Relaxed structures from a DFT study of interstitial H in amorphous InGaZnO4 (cooled at 3 K/ps)

They can include metastable forms and reference structures, such as a clean host or a free molecule. Learned potentials proposed many of the starting structures, and made any amorphous part.

A periodic cell (Ga24HIn24O96Zn24, charge +1), relaxed in r2SCAN:
169
Lattice="12.8775 0 0 0 12.8775 0 0 0 12.8775" pbc="T T T"
O 8.741 8.813 0.335
O 5.409 1.585 0.415
O 5.307 4.426 0.357
O 10.71 10.768 0.501
O 9.956 1.115 0.631
H 8.525 9.712 0.633
O 11.256 7.124 0.692
O 1.248 10.182 0.731
Zn 11.728 0.674 0.91
Zn 9.09 12.179 0.946
In 3.298 4.793 1.028
Zn 10.598 8.862 1.114
In 3.316 11.261 1.077
Ga 7.656 7.372 1.217
O 6.146 8.703 1.205
O 9.704 4.484 1.265
Zn 12.452 10.901 1.347
In 2.26 8.289 1.443
O 0.601 1.371 1.474
O 5.385 11.767 1.464
O 3.651 6.752 1.622
In 8.808 2.516 1.747
Ga 6.024 0.614 1.8
O 1.442 4.287 1.853
Ga 10.484 5.996 1.907
O 7.803 0.574 2.233
Zn 6.111 4.681 2.152
O 8.641 10.767 2.274
O 9.215 7.334 2.438
In 6.62 10.489 2.438
O 6.696 6.462 2.566
Ga 0.918 2.746 2.681
O 0.815 7.559 2.667
O 3.663 9.425 2.671
O 11.757 12.39 2.664
O 7.12 3.237 2.756
O 11.626 9.528 2.758
O 2.476 11.998 2.768
Zn 0.613 5.669 2.943
In 5.018 7.72 2.909
Zn 0.801 12.793 2.995
O 4.249 4.281 3.067
O 11.578 5.451 3.248
O 5.194 1.108 3.369
Ga 4.153 2.554 3.632
In 10.315 10.928 3.564
O 2.358 2.118 3.725
O 9.785 2.565 3.737
Ga 12.861 8.678 3.813
O 12.411 2.725 3.911
Zn 8.036 0.054 4.033
O 6.601 8.97 3.981
Zn 11.153 1.094 4.119
Ga 10.891 4.08 4.289
In 8.466 7.836 4.27
In 2.942 10.731 4.304
O 6.475 11.654 4.465
In 7.86 3.335 4.647
Zn 3.475 5.326 4.628
O 1.6 5.535 4.63
O 1.106 9.886 4.667
O 9.777 12.576 4.718
O 9.213 4.918 4.821
O 4.652 6.929 4.844
O 0.753 0.185 4.908
O 9.445 9.569 4.949
In 5.523 0.467 5.442
Ga 2.285 1.179 5.381
Ga 6.137 10.087 5.413
O 7.578 1.39 5.541
O 4.31 2.251 5.526
O 12.482 7.882 5.459
O 3.451 12.565 5.522
O 6.292 4.473 5.619
Ga 0.963 6.68 5.848
O 4.308 9.972 5.763
Zn 12.777 2.684 6.007
O 11.669 4.229 5.993
Ga 5.997 6.268 6.003
O 7.728 7.046 6.014
O 11.338 1.247 6.256
O 11.839 10.629 6.32
Zn 3.888 8.15 6.458
Ga 0.528 9.417 6.471
Ga 4.992 3.558 6.624
O 3.793 4.914 6.605
Zn 8.907 5.432 6.595
Ga 10.048 10.21 6.583
In 9.344 0.814 6.699
O 2.011 8.023 6.671
In 12.676 12.543 6.659
O 1.49 2.038 6.805
O 6.965 9.896 7.013
O 1.49 11.007 7.229
O 5.406 7.338 7.405
O 5.614 12.566 7.428
O 0.662 5.802 7.467
In 3.481 11.704 7.487
O 9.446 11.756 7.484
Ga 11.834 5.085 7.595
Zn 7.793 8.249 7.66
O 9.645 8.925 7.806
O 10.267 5.994 7.883
O 5.804 2.702 7.987
Zn 2.507 5.06 7.998
O 9.071 2.439 8.091
O 7.717 4.969 8.108
Ga 6.221 10.988 8.297
O 0.068 8.865 8.352
O 0.201 0.186 8.71
Zn 1.271 7.384 8.733
O 3.276 0.482 8.75
Zn 1.744 1.664 8.816
Ga 7.421 3.273 8.78
O 4.527 10.41 8.818
O 11.966 3.748 8.875
In 0.592 10.934 9.132
In 5.27 1.043 9.233
O 3.088 6.639 9.198
Ga 10.273 3.185 9.292
O 2.339 3.655 9.308
Ga 8.983 6.029 9.297
Ga 9.273 11.413 9.331
In 5.238 6.786 9.378
O 7.519 7.31 9.397
In 11.033 8.811 9.369
O 7.417 11.655 9.453
O 11.49 10.953 9.588
O 9.887 0.013 10.21
O 7.073 2.062 10.189
O 9.163 4.427 10.2
O 5.321 4.847 10.252
O 0.595 6.24 10.257
In 11.883 0.701 10.401
Ga 3.722 3.918 10.549
O 10.115 7.176 10.454
O 9.428 9.942 10.499
In 0.521 4.089 10.611
O 1.921 10.406 10.557
Zn 3.838 10.844 10.625
O 0.749 1.984 10.816
O 4.404 2.258 10.924
O 10.56 2.348 10.918
O 5.072 12.425 10.877
Zn 2.601 6.626 11.135
In 8.265 8.327 11.151
O 6.516 9.518 11.275
Zn 6.779 11.414 11.319
In 8.683 1.196 11.439
O 12.24 8.982 11.361
O 4.733 7.278 11.452
Zn 11.059 10.795 11.527
In 12.063 6.831 11.696
O 2.644 4.717 11.859
O 11.9 4.744 11.942
Ga 1.106 9.435 11.872
Zn 5.919 5.762 12.002
Ga 4.34 0.779 12.057
Zn 6.232 2.948 12.101
In 9.937 4.092 12.133
O 12.47 12.592 12.169
Zn 1.202 0.912 12.418
O 7.59 6.615 12.409
O 1.649 7.74 12.385
Ga 5.272 8.797 12.386
O 3.839 9.922 12.435
O 7.816 12.478 12.428
O 8.128 2.931 12.587
O 2.848 0.018 12.691

A periodic cell (Ga24HIn24O96Zn24, charge +1), relaxed in HSE06:
169
Lattice="12.8775 0 0 0 12.8775 0 0 0 12.8775" pbc="T T T"
O 5.392 1.573 0.436
O 5.293 4.44 0.369
O 8.745 8.803 0.35
O 10.706 10.764 0.486
O 9.958 1.132 0.639
O 11.233 7.098 0.68
H 8.544 9.699 0.654
O 1.249 10.179 0.724
Zn 11.729 0.684 0.922
Zn 9.071 12.205 0.933
In 3.29 4.806 1.043
Zn 10.619 8.853 1.093
In 3.31 11.266 1.067
O 9.699 4.467 1.232
Ga 7.643 7.378 1.22
O 6.14 8.72 1.202
Zn 12.448 10.909 1.317
O 0.608 1.389 1.488
In 2.246 8.288 1.452
O 5.369 11.766 1.506
O 3.628 6.75 1.648
In 8.806 2.518 1.741
Ga 6.014 0.607 1.816
O 1.451 4.295 1.877
Ga 10.459 5.978 1.899
O 7.793 0.588 2.233
Zn 6.094 4.683 2.172
O 8.63 10.786 2.267
In 6.622 10.488 2.428
O 6.659 6.475 2.54
O 9.187 7.302 2.459
Ga 0.926 2.755 2.693
O 0.789 7.577 2.658
O 3.65 9.41 2.666
O 11.771 12.386 2.653
O 7.144 3.258 2.755
O 11.62 9.535 2.753
O 2.471 11.972 2.763
In 5.008 7.729 2.901
Zn 0.594 5.686 2.953
Zn 0.815 12.81 3.003
O 4.24 4.268 3.078
O 11.558 5.423 3.228
O 5.206 1.124 3.385
In 10.315 10.94 3.529
O 2.358 2.109 3.742
Ga 4.146 2.55 3.651
O 9.793 2.554 3.718
Ga 12.858 8.698 3.814
O 12.418 2.719 3.916
Zn 8.034 0.05 4.027
O 6.615 8.987 3.97
Zn 11.154 1.089 4.113
Ga 10.892 4.064 4.292
In 8.48 7.895 4.272
In 2.945 10.721 4.295
O 6.474 11.663 4.471
In 7.863 3.321 4.642
Zn 3.472 5.336 4.633
O 1.601 5.579 4.627
O 1.115 9.889 4.674
O 9.779 12.565 4.703
O 4.669 6.933 4.836
O 0.755 0.174 4.919
O 9.22 4.861 4.852
O 9.477 9.595 4.942
In 5.522 0.465 5.443
Ga 2.282 1.164 5.389
Ga 6.133 10.095 5.403
O 7.591 1.39 5.539
O 4.322 2.246 5.535
O 12.489 7.901 5.457
O 3.453 12.559 5.53
O 6.304 4.478 5.625
O 4.312 9.96 5.727
Ga 0.965 6.702 5.857
Zn 12.772 2.668 6
O 11.69 4.231 5.987
Ga 6.015 6.277 5.985
O 7.741 7.059 5.991
O 11.34 1.227 6.248
O 11.864 10.646 6.347
Zn 3.897 8.15 6.448
Ga 0.541 9.425 6.477
Ga 5 3.564 6.618
O 3.779 4.893 6.598
Zn 8.912 5.447 6.596
Ga 10.077 10.231 6.58
In 9.353 0.806 6.674
O 2.016 8.035 6.672
In 12.692 12.552 6.676
O 1.475 2.002 6.815
O 6.942 9.894 7.01
O 1.497 11.017 7.254
O 5.403 7.307 7.406
O 5.611 12.584 7.425
O 0.661 5.813 7.468
In 3.471 11.74 7.5
O 9.465 11.773 7.49
Ga 11.839 5.087 7.585
Zn 7.808 8.261 7.659
O 9.658 8.939 7.784
O 10.276 5.994 7.885
O 5.805 2.711 7.983
Zn 2.514 5.064 8.008
O 9.097 2.411 8.079
O 7.748 4.941 8.116
Ga 6.215 11.006 8.283
O 0.065 8.857 8.352
O 0.177 0.166 8.735
Ga 7.443 3.238 8.747
Zn 1.26 7.376 8.745
O 3.287 0.509 8.756
Zn 1.735 1.663 8.834
O 4.518 10.444 8.803
O 11.969 3.756 8.867
In 0.572 10.913 9.132
In 5.275 1.063 9.232
O 3.081 6.644 9.204
Ga 10.281 3.188 9.274
O 2.341 3.666 9.33
Ga 8.986 6.015 9.296
Ga 9.281 11.397 9.328
In 5.226 6.784 9.376
O 7.533 7.301 9.389
In 11.026 8.797 9.356
O 7.429 11.648 9.431
O 11.479 10.908 9.568
O 7.103 2.018 10.137
O 9.195 4.422 10.201
O 5.302 4.871 10.261
O 0.592 6.234 10.285
In 11.89 0.693 10.433
O 10.12 7.17 10.443
O 9.922 12.775 10.352
O 9.412 9.904 10.473
Ga 3.724 3.923 10.568
In 0.515 4.091 10.602
O 1.894 10.414 10.562
Zn 3.816 10.861 10.614
O 0.742 1.994 10.817
O 4.441 2.277 10.941
O 10.539 2.308 10.876
O 5.071 12.443 10.858
Zn 2.594 6.617 11.144
In 8.258 8.311 11.156
O 6.538 9.522 11.282
Zn 6.778 11.421 11.293
In 8.662 1.176 11.419
O 4.745 7.308 11.436
O 12.232 8.953 11.365
Zn 10.992 10.799 11.502
In 12.01 6.809 11.674
O 2.656 4.718 11.882
O 11.884 4.721 11.917
Ga 1.089 9.427 11.872
Zn 5.896 5.782 12.01
Ga 4.352 0.781 12.051
In 9.945 4.04 12.121
Zn 6.217 2.953 12.161
O 12.49 12.616 12.196
Zn 1.212 0.927 12.434
O 7.572 6.634 12.412
O 1.698 7.768 12.389
Ga 5.279 8.82 12.376
O 3.872 9.969 12.423
O 7.781 12.492 12.431
O 8.123 2.905 12.567
O 2.861 0.031 12.691

A periodic cell (Ga24HIn24O96Zn24, charge -1), relaxed in r2SCAN:
169
Lattice="12.8775 0 0 0 12.8775 0 0 0 12.8775" pbc="T T T"
O 5.296 4.448 0.359
O 8.543 8.907 0.393
O 10.73 10.712 0.42
O 5.445 1.516 0.47
O 10.032 1.202 0.641
O 11.195 7.158 0.667
O 1.252 10.155 0.708
Zn 9.465 12.22 0.922
Zn 11.82 0.843 0.978
In 3.287 4.817 1.033
O 5.944 8.599 1.04
In 3.462 11.18 1.133
O 9.691 4.447 1.242
Ga 7.62 7.395 1.226
Zn 10.374 8.868 1.164
Zn 12.458 10.944 1.206
In 7.259 10.389 1.317
In 2.218 8.271 1.41
O 5.562 11.62 1.433
O 0.71 1.427 1.512
O 3.633 6.771 1.604
In 8.756 2.527 1.804
O 1.437 4.291 1.848
Ga 6.042 0.495 1.858
Ga 10.452 5.986 1.879
Zn 6.058 4.77 2.2
O 7.778 0.706 2.308
O 9.213 7.263 2.438
O 8.893 11.174 2.448
O 6.632 6.538 2.593
O 0.803 7.519 2.648
O 11.855 12.402 2.612
H 7.608 9.155 2.746
O 3.546 9.452 2.661
O 11.627 9.515 2.708
Ga 0.979 2.777 2.754
O 7.079 3.332 2.794
O 2.576 12.055 2.752
Zn 0.573 5.648 2.932
In 4.985 7.858 2.904
O 4.213 4.246 3.034
Zn 0.872 12.788 2.961
O 11.556 5.409 3.206
O 5.118 0.991 3.361
Ga 4.23 2.526 3.64
O 9.812 2.595 3.713
In 10.582 10.983 3.716
O 2.401 2.179 3.821
Ga 12.856 8.665 3.759
Zn 8.076 12.44 3.82
O 12.448 2.719 3.946
Zn 11.139 1.157 4.128
In 8.33 8.111 4.16
Ga 10.876 4.094 4.311
In 2.928 10.795 4.324
O 6.259 8.585 4.549
Zn 3.384 5.233 4.626
O 1.497 5.462 4.64
O 1.089 9.895 4.618
In 7.825 3.357 4.683
O 6.517 11.677 4.697
O 9.804 12.656 4.724
O 4.427 6.864 4.762
O 0.79 0.124 4.886
O 9.235 4.843 4.903
O 9.434 9.708 4.961
Ga 2.278 1.154 5.393
O 12.456 7.893 5.414
In 5.634 0.518 5.49
O 4.504 2.325 5.506
Ga 6.051 10.112 5.497
O 6.307 4.67 5.602
O 3.489 12.628 5.568
O 7.566 1.526 5.67
Ga 6.05 6.55 5.72
Ga 0.909 6.661 5.829
O 4.185 10.049 5.871
Zn 12.795 2.712 6.027
O 11.71 4.261 5.997
O 7.859 7.094 5.979
O 11.818 10.683 6.22
O 11.362 1.284 6.28
Zn 3.83 8.12 6.35
Ga 0.506 9.428 6.414
In 9.327 0.834 6.61
Ga 5.078 3.69 6.61
O 3.655 4.8 6.577
Zn 8.877 5.511 6.608
O 1.957 8.019 6.629
Ga 10.031 10.263 6.606
In 12.696 12.593 6.676
O 1.442 1.926 6.847
O 6.928 9.925 7.11
O 1.448 11.027 7.221
O 5.384 7.345 7.292
O 0.629 5.806 7.47
In 3.483 11.691 7.492
O 9.475 11.817 7.518
O 5.608 12.619 7.513
Ga 11.809 5.08 7.622
Zn 7.778 8.255 7.642
O 9.64 8.922 7.756
O 10.273 6.018 7.926
O 5.781 2.783 8.027
Zn 2.446 4.999 7.991
O 9.102 2.368 8.131
O 7.765 4.914 8.156
O 0.031 8.842 8.292
Ga 6.228 11.04 8.368
Zn 1.252 7.372 8.697
O 0.134 0.153 8.79
O 3.244 0.437 8.83
Ga 7.455 3.203 8.779
Zn 1.712 1.608 8.884
O 11.976 3.731 8.892
O 4.527 10.456 8.874
O 3.057 6.598 9.131
In 0.509 10.882 9.103
In 5.247 1.077 9.235
In 5.235 6.718 9.243
Ga 10.289 3.145 9.3
O 2.317 3.611 9.332
Ga 8.959 5.985 9.33
In 10.99 8.695 9.309
Ga 9.32 11.384 9.34
O 7.505 7.287 9.396
O 11.389 10.86 9.48
O 7.474 11.716 9.488
O 7.1 1.961 10.174
O 9.202 4.384 10.236
O 5.3 4.83 10.22
O 0.565 6.226 10.243
O 9.366 9.829 10.432
In 11.896 0.649 10.542
O 10.1 7.126 10.481
O 1.865 10.443 10.524
Ga 3.717 3.903 10.551
In 0.533 4.077 10.639
Zn 3.772 10.94 10.625
O 9.937 12.647 10.558
O 0.761 1.96 10.878
O 10.526 2.252 10.9
O 5.118 12.441 10.892
O 4.426 2.265 10.984
Zn 2.595 6.616 11.08
In 8.225 8.282 11.229
O 6.469 9.51 11.248
O 4.671 7.23 11.311
O 12.251 8.965 11.276
Zn 6.788 11.402 11.29
Zn 10.921 10.645 11.447
In 8.62 1.081 11.505
In 12.043 6.82 11.706
Ga 1.104 9.436 11.847
O 2.63 4.712 11.851
O 11.909 4.705 11.966
Zn 5.891 5.765 11.953
Ga 4.381 0.759 12.093
In 9.958 3.992 12.149
Zn 6.205 2.954 12.228
Ga 5.147 8.74 12.247
O 1.635 7.725 12.337
O 12.556 12.619 12.323
O 7.565 6.554 12.424
O 3.767 9.922 12.364
Zn 1.299 0.888 12.468
O 8.105 2.832 12.598
O 7.872 12.223 12.613
O 2.914 12.815 12.709

A periodic cell (Ga24HIn24O96Zn24, charge -1), relaxed in HSE06:
169
Lattice="12.8775 0 0 0 12.8775 0 0 0 12.8775" pbc="T T T"
O 5.291 4.499 0.41
O 8.536 8.919 0.374
O 10.732 10.702 0.425
O 5.378 1.51 0.527
O 10.038 1.205 0.639
O 11.181 7.13 0.644
O 1.25 10.149 0.716
Zn 9.446 12.219 0.867
Zn 11.82 0.802 0.974
O 5.934 8.614 1.035
In 3.283 4.843 1.067
Zn 10.367 8.84 1.15
In 3.457 11.191 1.133
O 9.698 4.42 1.199
Ga 7.619 7.416 1.222
In 7.244 10.382 1.315
Zn 12.448 10.892 1.253
In 2.212 8.273 1.439
O 0.705 1.427 1.512
O 5.562 11.618 1.455
O 3.614 6.774 1.679
In 8.772 2.519 1.785
Ga 6.023 0.489 1.887
O 1.447 4.299 1.877
Ga 10.438 5.959 1.858
O 7.755 0.739 2.305
Zn 6.054 4.8 2.264
O 9.214 7.242 2.429
O 8.85 11.213 2.422
O 6.633 6.574 2.596
O 0.77 7.541 2.645
O 11.864 12.38 2.616
Ga 0.971 2.776 2.747
H 7.673 9.118 2.679
O 3.537 9.457 2.659
O 11.614 9.513 2.722
O 7.131 3.373 2.778
O 2.572 12.039 2.755
Zn 0.561 5.666 2.949
In 4.997 7.889 2.914
Zn 0.88 12.812 2.982
O 4.214 4.239 3.064
O 11.543 5.377 3.18
O 5.131 1.019 3.394
Ga 4.198 2.522 3.659
O 9.82 2.581 3.698
In 10.522 10.979 3.661
O 2.383 2.158 3.819
Ga 12.848 8.678 3.78
Zn 8.067 12.489 3.819
O 12.449 2.707 3.943
Zn 11.138 1.142 4.129
In 8.305 8.109 4.141
Ga 10.882 4.078 4.307
In 2.923 10.792 4.325
O 6.278 8.697 4.455
Zn 3.4 5.272 4.633
O 1.52 5.518 4.639
O 1.093 9.897 4.633
In 7.845 3.327 4.668
O 6.525 11.726 4.72
O 9.804 12.634 4.719
O 4.491 6.88 4.785
O 0.79 0.128 4.912
O 9.24 4.802 4.917
O 9.455 9.683 4.942
Ga 2.281 1.157 5.413
O 12.472 7.901 5.43
In 5.625 0.534 5.512
O 4.451 2.306 5.527
Ga 6.047 10.15 5.477
O 6.304 4.613 5.606
O 3.479 12.623 5.58
O 7.577 1.519 5.67
Ga 6.044 6.467 5.778
Ga 0.929 6.683 5.85
O 7.819 7.089 5.945
O 4.187 10.06 5.855
Zn 12.782 2.684 6.023
O 11.729 4.258 5.984
O 11.361 1.251 6.272
O 11.836 10.669 6.274
Zn 3.86 8.141 6.358
Ga 0.522 9.428 6.433
In 9.333 0.812 6.607
Ga 5.053 3.666 6.612
O 3.669 4.817 6.586
Zn 8.887 5.525 6.595
O 1.977 8.033 6.639
Ga 10.042 10.255 6.587
In 12.694 12.573 6.682
O 1.447 1.938 6.857
O 6.894 9.918 7.096
O 1.457 11.024 7.247
O 5.39 7.318 7.321
O 0.635 5.814 7.476
In 3.475 11.717 7.501
O 9.48 11.803 7.509
O 5.602 12.63 7.517
Ga 11.816 5.082 7.602
Zn 7.764 8.259 7.63
O 9.631 8.926 7.744
O 10.279 6.016 7.912
O 5.772 2.782 8.021
Zn 2.464 5.009 8.012
O 9.141 2.386 8.073
O 7.784 4.897 8.144
O 0.031 8.832 8.307
Ga 6.215 11.042 8.351
Ga 7.474 3.171 8.714
Zn 1.246 7.365 8.722
O 0.119 0.132 8.786
O 3.26 0.458 8.838
Zn 1.71 1.609 8.889
O 11.978 3.745 8.879
O 4.512 10.482 8.866
In 0.502 10.869 9.109
In 5.263 1.085 9.24
O 3.054 6.609 9.151
Ga 10.294 3.156 9.275
Ga 8.962 5.977 9.316
In 5.217 6.726 9.268
In 10.981 8.698 9.289
Ga 9.325 11.367 9.333
O 2.333 3.628 9.364
O 7.518 7.279 9.39
O 11.393 10.838 9.488
O 7.478 11.671 9.466
O 7.159 1.883 10.051
O 9.228 4.389 10.227
O 5.289 4.859 10.238
O 0.576 6.218 10.283
O 9.373 9.812 10.426
In 11.886 0.644 10.527
O 10.113 7.129 10.454
O 1.844 10.449 10.537
O 9.935 12.642 10.534
Ga 3.733 3.905 10.582
In 0.525 4.072 10.624
Zn 3.753 10.965 10.619
O 0.75 1.964 10.853
O 10.513 2.237 10.86
O 5.121 12.461 10.889
O 4.485 2.285 11.008
Zn 2.593 6.598 11.104
In 8.216 8.281 11.217
O 6.476 9.509 11.249
O 4.68 7.253 11.315
O 12.261 8.938 11.287
Zn 6.781 11.4 11.266
In 8.593 1.074 11.441
Zn 10.929 10.61 11.45
In 11.99 6.797 11.674
O 2.662 4.709 11.891
O 11.896 4.686 11.934
Ga 1.105 9.427 11.859
Zn 5.885 5.783 11.964
Ga 4.382 0.768 12.089
In 9.964 3.945 12.124
Ga 5.145 8.764 12.243
O 12.544 12.633 12.293
Zn 6.182 2.977 12.409
O 7.56 6.577 12.425
O 1.705 7.756 12.357
O 3.795 9.972 12.36
Zn 1.287 0.881 12.457
O 8.088 2.798 12.565
O 7.855 12.252 12.577
O 2.916 12.826 12.701

A periodic cell (Ga24HIn24O96Zn24, charge -1), relaxed in r2SCAN:
169
Lattice="12.8775 0 0 0 12.8775 0 0 0 12.8775" pbc="T T T"
O 5.232 4.383 0.318
O 5.484 1.524 0.431
O 10.65 10.646 0.475
O 9.982 0.996 0.566
O 11.182 7.12 0.703
O 1.232 10.182 0.736
O 8.458 8.735 0.797
Zn 11.763 0.66 0.925
Zn 9.221 12.053 0.852
In 3.231 4.806 1.012
O 5.857 8.584 1.065
In 3.453 11.214 1.139
O 10.546 3.872 1.201
Ga 7.538 7.129 1.158
Zn 10.352 8.812 1.228
Zn 12.392 10.79 1.315
In 2.158 8.273 1.44
O 0.62 1.373 1.48
O 5.562 11.615 1.534
Ga 10.727 5.651 1.695
O 3.509 6.723 1.694
Ga 6.093 0.498 1.816
In 8.989 2.476 1.777
O 8.892 5.929 1.806
O 1.403 4.28 1.864
In 7.036 10.135 1.924
Zn 5.976 4.619 2.158
O 7.788 0.849 2.347
H 8.423 5.191 2.274
O 6.458 6.444 2.484
O 8.719 11.172 2.525
O 3.509 9.435 2.633
O 11.846 12.297 2.577
Ga 0.895 2.738 2.696
O 7.539 3.738 2.672
O 0.722 7.534 2.656
O 11.547 9.483 2.769
O 2.577 12.065 2.779
In 4.949 7.823 2.887
Zn 0.84 12.728 2.943
Zn 0.634 5.652 3.014
O 4.213 4.24 3.059
O 5.218 1.145 3.331
O 11.588 5.493 3.286
Ga 4.123 2.52 3.655
In 10.48 11.011 3.713
O 2.333 2.122 3.76
O 9.864 2.624 3.801
Ga 12.805 8.659 3.81
O 6.561 9.099 3.786
Zn 8.126 12.681 3.9
O 12.474 2.787 3.998
Zn 11.238 1.223 4.249
In 8.76 7.944 4.188
In 2.935 10.742 4.304
Ga 10.912 4.153 4.374
In 7.9 3.363 4.648
Zn 3.526 5.36 4.629
O 1.052 9.928 4.612
O 6.559 11.819 4.647
O 1.648 5.601 4.658
O 9.887 12.749 4.746
O 4.649 6.989 4.827
O 0.652 0.187 4.857
O 9.271 4.862 5.018
O 9.374 9.879 5.073
Ga 6.197 10.151 5.261
Ga 2.207 1.129 5.355
In 5.593 0.555 5.468
O 4.375 2.302 5.533
O 12.479 7.921 5.487
O 3.436 12.608 5.528
O 7.571 1.53 5.603
O 6.319 4.564 5.607
O 4.34 10.02 5.7
Ga 6.082 6.395 5.907
Ga 0.993 6.747 5.864
O 11.802 4.385 6.015
O 7.771 7.167 6.022
Zn 12.817 2.804 6.117
O 11.844 10.735 6.339
O 11.358 1.399 6.403
Zn 3.92 8.222 6.434
Ga 0.514 9.494 6.44
Ga 5.049 3.629 6.617
O 3.754 4.891 6.583
O 2.027 8.124 6.641
In 9.318 0.922 6.651
Zn 8.861 5.592 6.673
Ga 10.035 10.389 6.677
In 12.669 12.659 6.708
O 1.44 1.91 6.841
O 6.908 9.938 6.953
O 1.478 11.07 7.219
O 5.401 7.356 7.365
O 0.688 5.888 7.488
In 3.483 11.752 7.477
O 5.601 12.663 7.49
Ga 11.838 5.221 7.636
O 9.485 11.937 7.582
Zn 7.783 8.337 7.654
O 9.594 9.106 7.893
O 5.792 2.778 8.037
Zn 2.521 5.103 7.995
O 10.271 6.117 7.964
O 9.038 2.484 8.129
O 7.705 5.035 8.211
Ga 6.229 11.037 8.247
O 0.039 8.895 8.32
Zn 1.299 7.467 8.713
O 0.171 0.189 8.784
O 3.249 0.471 8.818
Ga 7.414 3.319 8.836
O 4.528 10.457 8.792
Zn 1.729 1.648 8.89
O 11.984 3.823 8.859
O 3.097 6.676 9.135
In 0.523 10.925 9.101
In 5.247 1.09 9.249
Ga 10.288 3.243 9.24
O 2.323 3.665 9.288
In 5.276 6.79 9.318
Ga 8.956 6.101 9.388
O 7.526 7.412 9.429
In 10.997 8.791 9.389
Ga 9.291 11.401 9.389
O 11.406 10.93 9.522
O 7.429 11.629 9.457
O 9.226 4.467 10.227
O 5.277 4.85 10.202
O 0.611 6.315 10.224
O 7.069 2.102 10.264
In 11.879 0.7 10.464
Ga 3.705 3.915 10.541
O 10.107 7.219 10.545
O 1.898 10.468 10.5
O 9.912 12.74 10.498
In 0.558 4.141 10.593
O 9.402 9.931 10.613
Zn 3.803 10.951 10.57
O 10.561 2.32 10.823
O 0.756 2.005 10.858
O 4.357 2.259 10.945
O 5.088 12.465 10.877
Zn 2.587 6.664 11.077
In 8.23 8.38 11.323
O 12.284 9.05 11.319
O 6.469 9.546 11.29
Zn 6.776 11.433 11.32
O 4.622 7.273 11.359
In 8.665 1.173 11.524
Zn 11.043 10.811 11.514
In 12.11 6.925 11.715
O 2.606 4.739 11.826
O 11.963 4.837 11.885
Zn 5.791 5.743 11.949
Ga 1.155 9.505 11.859
Ga 4.36 0.791 12.087
In 10.069 3.996 12.091
Zn 6.296 2.938 12.183
O 12.517 12.549 12.183
O 7.45 6.606 12.258
Ga 5.134 8.797 12.268
O 3.748 9.982 12.346
Zn 1.245 0.875 12.431
O 1.611 7.763 12.351
O 7.751 12.46 12.538
O 8.21 2.976 12.639
O 2.897 0 12.756
